Relaxed point defects in NaSrDyWO6 (F-43m)

Each is one defect in a periodic cell, named by the atoms that it adds and removes. Nearby atoms may have rearranged, and its site needn't be the most stable one. Unless it was free, the lattice is the bulk crystal's, which may come from another functional.

One O vacancy (Dy6Na6O35Sr6W6, charge +2), relaxed in r2SCAN:
59
Lattice="8.2369 4.1185 -4.1185 4.1185 -8.2369 -4.1185 -4.1185 -4.1185 -8.2369" pbc="T T T"
O 6.157 -8.062 -14.803
W 6.158 -6.201 -14.381
O 6.223 -4.308 -14.056
O 2.448 -10.493 -12.504
O 6.504 -6.592 -12.52
Sr 4.199 -4.087 -12.354
Na 4.05 -8.178 -12.31
O 10.077 -5.959 -12.22
O 5.882 -1.871 -12.176
O -0.092 -10.303 -10.572
O 3.948 -6.013 -10.646
O 2.169 -8.077 -10.531
O 6.099 -4.03 -10.478
Dy 1.998 -10.277 -10.317
Dy 6.154 -6.276 -10.305
W 2.072 -6.147 -10.302
W 6.208 -2.086 -10.308
Dy 2.071 -2.002 -10.242
O 10.272 -4.251 -10.076
O 1.916 -4.228 -10.128
O 0.165 -6.303 -9.976
O 8.396 -6.294 -10.032
O 6.354 -0.154 -10.039
O 4.305 -2.009 -9.925
Na 4.39 -4.161 -8.593
O 2.363 -6.264 -8.391
O 6.54 -2.321 -8.39
Sr -0.043 -4.248 -8.333
Sr 8.29 -4.191 -8.342
Na 12.232 -4.074 -8.297
Sr 4.388 0.103 -8.327
Na -0.015 -8.136 -8.23
Na 8.091 -0.259 -8.163
O 5.851 -6.02 -8.074
O 1.588 -1.843 -8.027
O 10.024 -1.734 -8.032
Sr 4.075 -8.055 -7.928
O 8.073 -6.044 -6.551
O 3.947 -1.888 -6.636
O -0.149 -6.293 -6.52
O 6.253 0.144 -6.467
O 1.552 -3.801 -6.32
W 6.211 -6.16 -6.158
Dy 6.225 -2.076 -6.156
W 2.192 -2.037 -6.231
W 6.206 2.056 -6.172
Dy 2.035 -6.082 -6.127
O 4.265 -6.265 -5.868
O 6.058 -4.27 -5.882
O 1.419 -0.379 -5.858
O 8.408 -2.066 -5.797
O 2.434 -2.337 -4.364
O 6.462 1.815 -4.285
Sr 4.239 -4.155 -3.976
O 5.81 -1.856 -3.96
Na 4.425 0.181 -3.912
O -0.135 -1.986 -2.345
O 2.131 0.149 -2.22
Dy 2.078 -2.087 -2.101

One O vacancy (Dy6Na6O35Sr6W6), loosely relaxed in r2SCAN:
59
Lattice="8.2369 4.1185 -4.1185 4.1185 -8.2369 -4.1185 -4.1185 -4.1185 -8.2369" pbc="T T T"
W 6.152 -6.18 -14.378
O 6.181 -8.08 -14.095
O 2.355 -9.963 -12.501
O 6.564 -5.922 -12.515
Sr 4.094 -4.162 -12.292
Na 8.246 -4.063 -12.269
Na 4.176 -8.203 -12.234
O 1.734 -6.447 -12.187
O 5.832 -2.353 -12.194
O -0.126 -10.371 -10.649
O 3.962 -6.19 -10.641
O 2.074 -4.273 -10.61
Dy 1.994 -10.341 -10.279
Dy 6.187 -6.252 -10.28
W 2.065 -6.166 -10.299
Dy 2.048 -2.055 -10.299
W 6.175 -2.08 -10.294
O 2.103 -8.106 -10.029
O 8.435 -6.152 -9.963
O 6.117 -3.988 -9.987
O 0.173 -6.162 -9.948
O 4.288 -1.982 -9.944
O 2.402 -5.91 -8.403
O 6.594 -1.819 -8.424
Na 4.311 -4.234 -8.289
Sr 8.158 -4.143 -8.284
Sr 4.019 -8.168 -8.214
Sr -0.013 -4.214 -8.214
Sr 3.998 0.029 -8.238
O 1.744 -2.39 -8.059
Na 8.278 -0.058 -8.098
O 5.905 1.778 -8.07
O 5.812 -6.422 -8.045
O 9.945 -2.32 -8.043
O -0.18 -6.348 -6.579
O 2.073 -8.343 -6.469
O 8.061 -6.111 -6.502
O -1.96 -4.29 -6.496
O 6.142 -4.234 -6.506
O 4.018 -1.746 -6.491
O 2.056 -0.143 -6.436
W 6.181 -6.144 -6.152
W 2.097 -2.182 -6.188
Dy 6.16 -2.031 -6.205
W 6.221 2.088 -6.158
Dy 2.013 -6.132 -6.149
O 1.401 -3.934 -5.945
O 4.242 -6.056 -5.817
O 8.411 -1.999 -5.783
O 6.329 0.2 -5.843
Na 4.165 -0.133 -4.417
O 2.423 -2.06 -4.314
O 6.539 2.387 -4.282
Na 4.11 -8.141 -4.156
Sr 4.174 -4.187 -3.998
O -0.123 -1.972 -2.451
O 2.114 -4.284 -2.315
Dy 2.051 -2.055 -2.057
O 2.055 0.194 -1.747

One O vacancy (Dy6Na6O35Sr6W6, charge +2), relaxed in HSE06:
59
Lattice="8.2369 4.1185 -4.1185 4.1185 -8.2369 -4.1185 -4.1185 -4.1185 -8.2369" pbc="T T T"
O 6.156 -8.061 -14.784
W 6.15 -6.199 -14.384
O 6.219 -4.309 -14.074
O 2.43 -10.482 -12.505
O 6.492 -6.578 -12.524
Sr 4.197 -4.084 -12.353
Na 4.058 -8.185 -12.304
O 10.089 -5.97 -12.223
O 5.891 -1.877 -12.167
O -0.103 -10.301 -10.561
O 3.944 -6.011 -10.631
O 2.16 -8.077 -10.511
O 6.101 -4.021 -10.469
Dy 1.971 -10.278 -10.322
Dy 6.152 -6.261 -10.307
W 2.07 -6.147 -10.3
W 6.205 -2.083 -10.304
Dy 2.069 -2.007 -10.249
O 8.396 -6.286 -10.055
O 10.268 -4.258 -10.087
O 1.918 -4.232 -10.136
O 0.163 -6.292 -9.985
O 6.334 -0.151 -10.049
O 4.304 -2.003 -9.939
Na 4.376 -4.16 -8.58
O 2.358 -6.264 -8.395
O 6.531 -2.311 -8.391
Sr -0.039 -4.236 -8.324
Sr 8.287 -4.193 -8.337
Na 12.233 -4.076 -8.296
Sr 4.383 0.098 -8.322
Na -0.012 -8.137 -8.232
Na 8.101 -0.25 -8.18
O 5.863 -6.029 -8.072
O 1.626 -1.858 -8.027
O 10.034 -1.749 -8.033
Sr 4.079 -8.059 -7.938
O 3.958 -1.896 -6.615
O -0.154 -6.284 -6.499
O 8.068 -6.048 -6.536
O 6.249 0.146 -6.457
O 1.577 -3.805 -6.316
W 6.207 -6.16 -6.161
Dy 6.229 -2.078 -6.157
W 2.207 -2.043 -6.228
W 6.205 2.052 -6.177
Dy 2.033 -6.095 -6.13
O 4.263 -6.253 -5.878
O 6.065 -4.271 -5.903
O 1.446 -0.386 -5.861
O 8.406 -2.063 -5.812
O 2.43 -2.328 -4.361
O 6.453 1.82 -4.294
Sr 4.24 -4.15 -3.982
O 5.827 -1.873 -3.956
Na 4.413 0.169 -3.92
O -0.137 -1.99 -2.334
O 2.126 0.152 -2.208
Dy 2.079 -2.084 -2.099

One O vacancy (Dy6Na6O35Sr6W6), loosely relaxed in HSE06:
59
Lattice="8.2369 4.1185 -4.1185 4.1185 -8.2369 -4.1185 -4.1185 -4.1185 -8.2369" pbc="T T T"
W 6.142 -6.181 -14.38
O 6.178 -8.078 -14.109
O 2.343 -9.981 -12.506
O 6.544 -5.93 -12.523
Sr 4.095 -4.161 -12.294
Na 8.253 -4.069 -12.271
Na 4.192 -8.216 -12.22
O 1.737 -6.442 -12.181
O 5.836 -2.342 -12.19
O -0.134 -10.357 -10.634
O 3.96 -6.184 -10.63
O 2.073 -4.275 -10.592
Dy 1.964 -10.343 -10.281
Dy 6.187 -6.255 -10.279
W 2.066 -6.168 -10.301
Dy 2.047 -2.057 -10.298
W 6.174 -2.08 -10.292
O 2.114 -8.108 -10.042
O 0.175 -6.164 -9.965
O 8.444 -6.137 -9.983
O 6.114 -3.98 -9.996
O 4.286 -1.979 -9.964
O 2.385 -5.925 -8.41
O 6.573 -1.824 -8.427
Na 4.305 -4.227 -8.28
Sr 8.152 -4.139 -8.278
Sr 4.036 -8.176 -8.225
Sr -0.012 -4.221 -8.208
Sr 3.993 0.025 -8.225
O 1.744 -2.381 -8.054
Na 8.281 -0.055 -8.106
O 5.912 1.786 -8.071
O 5.817 -6.418 -8.04
O 9.958 -2.322 -8.042
O -0.181 -6.346 -6.563
O 2.084 -8.35 -6.462
O 8.055 -6.112 -6.494
O -1.96 -4.288 -6.482
O 6.148 -4.233 -6.489
O 4.036 -1.73 -6.487
O 2.068 -0.127 -6.42
Dy 2.015 -6.146 -6.151
W 6.18 -6.144 -6.154
W 2.115 -2.192 -6.189
Dy 6.15 -2.03 -6.202
W 6.222 2.089 -6.159
O 1.435 -3.942 -5.96
O 6.337 0.208 -5.857
O 4.246 -6.046 -5.827
O 8.413 -1.995 -5.804
Na 4.158 -0.132 -4.415
O 2.394 -2.066 -4.316
O 6.525 2.377 -4.289
Na 4.118 -8.15 -4.145
Sr 4.169 -4.182 -3.998
O -0.124 -1.972 -2.44
O 2.106 -4.286 -2.309
Dy 2.049 -2.06 -2.054
O 2.056 0.195 -1.768
